Relaxed structures: P63/mmc Mg(0001) on R-3m NaScO2(0001)

2 cells of Mg(0001) on 2 of NaScO2(0001), with [11-20] along [11-20]; the film is strained by +0.4% and +0.4% in the plane and +0.0% along its normal. The learned potential PET-MAD placed the film on the substrate, for up to three pairs of terminations. DFT then relaxed up to 6 Å on each side of the interface, with the rest of the substrate held and the rest of the film rigid, and the same atoms of each slab alone.

The slab of R-3m NaScO2(0001) alone (8 Na, 16 O and 8 Sc atoms), relaxed in r2SCAN+rVV10:
32
Lattice="-1.5775 2.7323 0 -4.7325 -2.7323 0 0 0 34.56" pbc="T T F"
Na -4.786 0.876 6.83
O -3.195 -0.024 8.132
O -4.701 -2.714 8.229
Sc -1.555 -0.897 9.194
Sc -4.748 -0.918 9.318
O -4.713 0.921 10.38
O -1.597 0.898 10.355
Na -3.146 0.003 11.905
Na -1.586 2.727 11.924
O -4.732 -0.911 13.492
O -1.577 -0.911 13.492
Sc -3.155 -1.821 14.602
Sc -1.577 0.911 14.602
O -3.155 0 15.712
O 0 0 15.712
Na -4.732 -0.911 17.279
Na -1.577 -0.911 17.279
O -3.155 -1.821 18.846
O -1.577 0.911 18.846
Sc -3.155 0 19.956
Sc 0 0 19.956
O -4.732 -0.911 21.065
O -1.577 -0.911 21.065
Na -1.567 0.916 22.633
Na -3.166 -1.828 22.655
O -6.288 0.012 24.238
O -3.177 -0.013 24.205
Sc -3.142 1.828 25.26
Sc -4.759 -0.927 25.393
O -1.612 0.89 26.364
O -4.69 0.934 26.47
Na -3.098 0.032 27.72
